Relaxed point defects in Ba2In2O5 (Ima2)

Each is one defect in a periodic cell, named by the atoms that it adds and removes. Nearby atoms may have rearranged, and its site needn't be the most stable one. Unless it was free, the lattice is the bulk crystal's, which may come from another functional.

In in place of one O atom (Ba20In21O49, charge +5), loosely relaxed in r2SCAN:
90
Lattice="-8.3544 3.0677 8.9738 8.3544 3.0677 8.9738 -8.3544 9.203 -2.9913" pbc="T T T"
O -2.332 3.458 -0.162
Ba -6.567 6.062 -0.003
In -8.535 9.208 -0.035
O -0.153 1.557 1.484
O -8.169 7.725 1.484
O -4.176 8.3 2.418
In -8.346 6.156 2.962
Ba -10.141 9.2 3.009
Ba -6.551 9.279 3.023
Ba -1.803 9.281 3.029
Ba -1.863 3.171 3.087
O -6.074 5.857 3.13
O -2.284 5.853 3.127
In -4.178 6.452 3.435
O -0.046 1.536 4.41
O -8.335 10.725 4.439
O 0.208 4.633 4.475
O -8.357 7.639 4.495
O 0.002 7.643 4.494
O -12.528 11.836 5.528
O 2.324 2.703 5.731
O -4.178 6.767 5.776
O -10.665 9.062 5.831
O -6.075 9.48 5.756
O -2.278 9.476 5.759
In 0.147 3.062 5.935
Ba -6.736 5.972 5.92
Ba -1.618 5.975 5.924
O -6.127 3.296 5.97
O -2.226 3.298 5.97
Ba 1.919 6.289 5.998
In -8.329 9.183 5.973
In -0.023 9.186 5.974
Ba -6.404 12.151 5.997
Ba -1.952 12.153 5.991
In 4.175 3.437 6.069
In -4.178 8.923 6.088
In -4.176 2.771 6.289
In -12.53 9.781 6.264
O -8.595 4.596 7.47
O 0.248 4.597 7.469
O -8.188 7.651 7.497
O -0.159 7.652 7.496
O -8.418 10.706 7.494
O 0.064 10.709 7.497
In -4.182 6.553 8.034
O 4.175 3.99 8.075
O -4.18 8.566 8.177
O -12.528 9.924 8.352
O -13.975 12.822 8.441
O -11.046 12.806 8.432
O 2.34 6.537 8.813
Ba -6.824 3.047 8.858
Ba -1.522 3.047 8.85
O -6.032 11.964 8.885
O -2.337 11.952 8.868
In -8.197 12.279 8.936
In -8.564 6.133 8.973
In 0.221 6.136 8.97
Ba -10.138 9.121 8.968
Ba -6.545 9.3 8.98
Ba -1.81 9.29 8.977
O -5.66 5.595 9.08
O -2.696 5.592 9.068
In 4.179 5.766 9.171
In -4.18 12.718 9.262
In -12.515 11.701 9.382
In -4.169 4.303 9.994
O 0.158 4.629 10.455
O -8.269 7.638 10.485
O -0.082 7.637 10.483
O -8.548 10.792 10.457
O 4.178 5.311 11.197
O -4.175 13.158 11.321
O -6.073 9.481 11.692
O -2.283 9.469 11.683
Ba -6.565 6.105 11.937
Ba -1.791 6.113 11.936
In -8.366 9.225 11.938
Ba -6.57 12.272 11.977
Ba 1.863 6.236 12.062
In -4.178 9.192 12.126
O 0.038 4.607 13.385
O -0.209 7.699 13.447
O -8.372 13.797 13.416
O -4.178 8.306 13.961
O -2.328 5.771 14.707
O -6.046 12.14 14.81
In -0.149 6.131 14.91
Ba -1.92 9.349 14.975

In in place of one O atom (Ba20In21O49, charge -1), loosely relaxed in r2SCAN:
90
Lattice="-8.3544 3.0677 8.9738 8.3544 3.0677 8.9738 -8.3544 9.203 -2.9913" pbc="T T T"
O -2.317 3.402 -0.259
Ba -6.537 6.08 -0.044
In -8.439 9.208 -0.043
O -6.174 9.496 -0.041
O -0.277 1.609 1.503
O -8.266 7.725 1.491
O -4.175 8.435 2.188
O -6.016 5.839 2.761
O -2.338 5.839 2.755
Ba -6.543 9.414 2.915
Ba 1.396 3.141 2.987
Ba -2.027 3.205 2.993
In -8.244 6.193 2.962
In -0.11 6.195 2.962
Ba -10.218 9.026 2.986
In -4.176 6.61 3.149
O -0.296 1.564 4.447
O -0.064 4.684 4.485
O -8.157 7.697 4.458
O -0.195 7.697 4.458
O -8.59 10.768 4.462
O -4.175 7.022 5.176
O -12.53 11.438 5.216
O -5.998 3.5 5.848
O -2.351 3.499 5.842
O -10.651 8.837 5.773
O -2.284 9.549 5.833
O -6.066 9.55 5.837
O 2.105 2.9 5.911
In 4.18 3.413 5.875
Ba 1.791 6.178 5.919
In -8.373 9.239 5.93
In 0.023 9.241 5.931
Ba -6.522 12.193 5.885
Ba -1.829 12.192 5.887
In -0.127 3.1 5.977
Ba -6.485 6.145 6.066
Ba -1.865 6.145 6.067
In -12.53 9.538 6.087
In -4.175 2.673 6.177
In -4.175 8.856 6.172
O -8.511 10.755 7.432
O 0.162 10.756 7.434
O -8.398 4.594 7.494
O 0.048 4.594 7.494
O -8.26 7.745 7.452
O -0.093 7.745 7.453
O 4.18 3.805 7.996
O -12.53 9.985 8.134
O -4.176 8.256 8.179
O 2.32 6.47 8.721
O -6.046 11.833 8.822
O -2.311 11.83 8.817
In 4.179 5.661 8.931
O -6.188 6.007 8.912
O -2.168 6.004 8.908
In -8.438 6.166 8.917
In 0.085 6.165 8.918
Ba -10.169 9.149 8.929
In -8.268 12.274 8.931
O -10.527 12.554 8.931
Ba -1.854 3.259 9.05
Ba -6.527 9.209 8.982
Ba -1.826 9.208 8.983
Ba -6.497 3.26 9.05
In -12.529 11.79 9.095
In -4.178 12.578 9.066
In -4.177 6.491 9.416
O -8.409 7.694 10.443
O 0.056 7.691 10.444
O 0.278 4.676 10.478
O -8.438 10.793 10.466
O 4.178 5.157 10.977
O -4.175 13.152 11.089
O -6.11 9.354 11.861
O -2.243 9.352 11.858
Ba -10.162 12.482 11.89
In -4.177 5.269 12.025
Ba -1.394 6.206 11.962
Ba 2.028 6.273 11.967
Ba -6.487 12.095 11.961
In -4.176 8.472 12.124
O 0.297 4.632 13.423
O -8.114 13.837 13.439
O 0.067 7.752 13.459
O -4.175 8.524 14.261
O -6.057 11.906 14.752
O -2.1 5.969 14.885
Ba -1.788 9.246 14.892
In 0.132 6.168 14.953

In in place of one O atom (Ba20In21O49, charge -3), loosely relaxed in r2SCAN:
90
Lattice="-8.3544 3.0677 8.9738 8.3544 3.0677 8.9738 -8.3544 9.203 -2.9913" pbc="T T T"
O -2.258 3.328 -0.236
In -8.425 9.247 -0.031
O -6.247 9.602 0.055
O -0.229 1.635 1.51
O -8.252 7.745 1.493
O -4.175 8.366 2.046
O -6.021 5.805 2.743
O -2.333 5.804 2.738
Ba -6.515 9.446 2.878
Ba -1.986 3.188 2.959
In -8.225 6.218 2.986
In -0.126 6.218 2.985
Ba -10.19 9.036 3.017
Ba 1.483 3.197 3.082
In -4.176 6.593 3.082
O -0.348 1.593 4.468
O -0.1 4.713 4.519
O -8.065 7.734 4.474
O -0.285 7.733 4.474
O -8.658 10.793 4.495
O -4.175 7.108 5.092
O -12.529 11.301 5.217
In 4.177 3.256 5.744
O -5.946 3.53 5.845
O -2.405 3.528 5.836
O -10.624 8.763 5.794
O -6.064 9.65 5.81
O -2.284 9.647 5.8
O 1.996 2.975 5.94
Ba 1.827 6.094 5.904
In -8.357 9.253 5.937
In 0.007 9.252 5.937
In -0.213 3.114 5.998
Ba -6.439 6.169 6.086
Ba -1.912 6.17 6.086
In -4.174 8.935 6.118
In -12.529 9.415 6.144
In -4.175 2.617 6.197
O -8.528 10.769 7.443
O 0.176 10.768 7.444
O -8.308 4.618 7.517
O -0.043 4.619 7.516
O -8.196 7.748 7.466
O -0.156 7.749 7.467
O 4.178 3.891 7.865
O -4.176 8.29 8.094
O -12.529 9.502 8.25
O 2.264 6.399 8.745
Ba 1.819 3.072 8.838
Ba 6.537 3.072 8.837
O -6.057 11.868 8.799
O -2.299 11.865 8.792
In 4.18 5.706 8.906
O -6.095 6.02 8.947
O -2.26 6.019 8.94
In -8.342 6.175 8.945
In -0.01 6.175 8.945
Ba -10.092 9.079 8.938
Ba 1.741 9.08 8.939
In -12.531 11.504 8.89
In -8.283 12.316 8.943
Ba -1.848 9.25 8.992
Ba -6.504 9.25 8.992
O -10.458 12.671 9.024
Ba -6.443 3.278 9.113
Ba -1.908 3.278 9.114
In -4.177 12.578 9.064
In -4.176 6.656 9.585
O 0.231 4.703 10.484
O -8.356 7.694 10.463
O 0.004 7.694 10.463
O -8.455 10.814 10.467
O 4.179 5.15 10.952
O -4.175 13.102 11.098
In -4.175 4.879 11.938
Ba 1.989 6.255 11.933
In -4.176 8.675 11.873
Ba -10.19 12.514 11.852
O -6.233 9.411 11.97
O -2.118 9.408 11.965
Ba -6.516 12.105 11.991
Ba -1.48 6.264 12.059
O 0.351 4.663 13.443
O 0.105 7.781 13.495
O -8.045 13.861 13.47
O -4.177 8.312 13.965
O -6.083 11.833 14.774
O -1.995 6.044 14.913
Ba -1.826 9.16 14.878
In 0.214 6.181 14.974

In in place of one O atom (Ba20In21O49, charge +4, atomic moments summing to 0.7 μB), loosely relaxed in r2SCAN:
90
Lattice="-8.3544 3.0677 8.9738 8.3544 3.0677 8.9738 -8.3544 9.203 -2.9913" pbc="T T T"
O -6.041 9.5 -0.197
O -2.264 3.34 -0.086
In -8.273 9.142 -0.068
Ba -6.522 5.986 0.04
O -0.104 1.539 1.491
O -8.141 7.651 1.489
O -4.174 8.27 2.121
O -6.024 5.692 2.846
O -2.322 5.691 2.844
Ba -9.912 9.174 2.862
Ba 1.757 2.902 3.005
Ba -1.865 3.043 2.994
In -8.172 6.098 2.976
In -0.169 6.099 2.975
Ba -6.416 9.321 2.973
Ba -1.935 9.321 2.973
In -4.172 6.469 3.157
O 0.026 1.521 4.419
O 0.12 4.606 4.482
O -8.151 7.609 4.473
O -0.198 7.609 4.473
O -8.424 10.731 4.501
O -4.175 6.934 5.199
O -11.073 8.512 5.275
O -12.53 11.527 5.282
O 2.286 2.794 5.81
O -6.058 3.171 5.8
O -2.294 3.167 5.795
O -6.006 9.582 5.848
O -2.345 9.581 5.837
In -8.14 9.167 5.937
In -0.213 9.167 5.936
In 0.024 3.038 5.965
In 4.178 3.5 6.048
Ba -6.499 5.927 5.983
Ba -1.851 5.926 5.981
Ba 1.798 6.112 5.999
Ba -6.472 12.238 6.005
Ba -1.879 12.239 6.006
In -12.528 9.67 6.15
In -4.176 2.454 6.187
In -4.174 8.776 6.158
O -8.262 7.658 7.433
O -0.088 7.657 7.432
O -8.548 10.636 7.438
O 0.194 10.636 7.441
O -8.426 4.56 7.486
O 0.074 4.56 7.485
O 4.179 4.013 8.05
O -4.176 8.386 8.213
O -12.53 9.929 8.155
O -10.664 12.57 8.771
O -6.058 5.843 8.926
O -2.296 5.844 8.923
O 2.268 6.41 8.893
O -6.127 11.983 8.916
O -2.229 11.979 8.91
In -8.435 12.21 8.904
Ba -6.567 3.159 8.956
Ba -1.785 3.16 8.954
In -8.366 6.143 8.967
In 0.016 6.143 8.967
In -4.177 6.502 9.044
Ba -10.183 9.053 9.016
Ba -6.552 9.318 8.989
Ba -1.801 9.316 8.992
In -12.529 11.825 9.065
In 4.179 5.746 9.192
In -4.176 12.501 9.262
O 0.107 4.607 10.464
O -8.151 7.652 10.489
O -0.198 7.652 10.489
O -8.566 10.719 10.461
O 4.179 5.12 11.202
O -4.177 12.684 11.445
In -4.181 8.27 11.645
O -5.703 9.685 11.726
O -2.667 9.693 11.714
Ba -6.795 12.243 11.835
Ba -1.755 5.973 11.979
Ba 1.868 6.11 11.968
In -4.178 10.762 12.888
O -0.024 4.591 13.393
O -0.116 7.676 13.455
O -8.28 13.799 13.475
O -4.174 8.303 13.772
O -5.631 11.582 14.249
O -2.285 5.862 14.778
In -0.021 6.108 14.94
Ba -1.795 9.18 14.974

In in place of one Ba atom (Ba19In21O50, charge +1), loosely relaxed in r2SCAN:
90
Lattice="-8.3544 3.0677 8.9738 8.3544 3.0677 8.9738 -8.3544 9.203 -2.9913" pbc="T T T"
O -6.042 9.537 -0.558
O -2.247 3.343 -0.18
Ba -6.518 6.019 0.012
In -8.345 9.191 -0.037
O -0.043 1.464 1.397
O -8.188 7.686 1.449
O -8.449 10.721 1.462
O -4.222 8.393 2.092
O -6.093 5.834 2.839
O -2.3 5.796 2.792
Ba -1.815 3.157 2.999
Ba -10.181 9.147 2.983
Ba -1.863 9.26 2.967
In -4.188 6.534 3.071
Ba -6.519 9.28 3.053
O 0.064 4.622 4.49
O -8.259 7.666 4.484
O -0.153 7.68 4.457
O -8.446 10.77 4.48
O -4.147 7.024 5.097
O -13.084 11.698 5.395
O -6.051 3.484 5.6
O 2.311 2.733 5.795
O -10.726 9.069 5.769
O -6.04 9.54 5.84
Ba -6.489 6.067 5.948
In 0.106 9.225 5.943
O -2.23 9.547 5.872
Ba -1.833 12.188 5.942
In 0.006 3.068 5.97
O -2.344 3.324 6.037
Ba -1.835 6.057 5.995
Ba 1.851 6.165 5.987
In -8.355 9.228 5.959
Ba -6.531 12.203 6.008
In 4.209 3.42 6.144
In -4.143 8.828 6.128
In -12.659 9.726 6.135
In -4.301 2.728 6.274
O 0.357 10.862 7.338
O 0.148 4.579 7.476
O -8.196 7.684 7.459
O -0.126 7.739 7.493
O -8.473 10.708 7.48
O -8.3 4.494 7.566
O -4.229 8.217 8.133
O 4.162 3.901 8.174
O -12.53 9.981 8.196
O -2.278 5.78 8.793
O -2.273 11.937 8.829
O -10.649 12.59 8.81
O -6.045 5.454 8.884
In -8.326 6.129 8.93
In -0.016 6.129 8.949
O 2.289 6.44 8.864
O -6.05 11.966 8.875
Ba -1.863 3.141 8.963
Ba -10.18 9.115 8.964
Ba -1.881 9.235 8.972
Ba -6.507 9.318 8.973
In -12.56 11.894 9.012
In -8.368 12.27 8.957
In -6.803 3.277 9.113
In 4.195 5.749 9.129
In -4.202 6.368 9.121
In -4.158 12.686 9.186
O 0.101 4.611 10.469
O -8.184 7.598 10.466
O -0.171 7.639 10.469
O -8.495 10.74 10.455
O -8.25 13.748 10.518
O -4.167 6.937 11.133
O 4.207 5.311 11.175
O -4.178 13.15 11.242
O -6.077 9.48 11.813
O -2.3 9.552 11.78
Ba 1.833 6.227 11.929
In -8.358 9.194 11.934
In -0.022 9.209 11.932
Ba -6.505 6.035 11.962
Ba -1.815 6.039 12.004
Ba -6.507 12.147 11.957
In -4.173 8.793 12.096
O -0.181 7.735 13.494
O -7.877 14.008 13.602
O -4.132 8.326 14.131
O -6.044 11.802 14.782
O -2.225 5.786 14.945
In 0.103 6.145 14.941
Ba -1.839 9.351 14.942
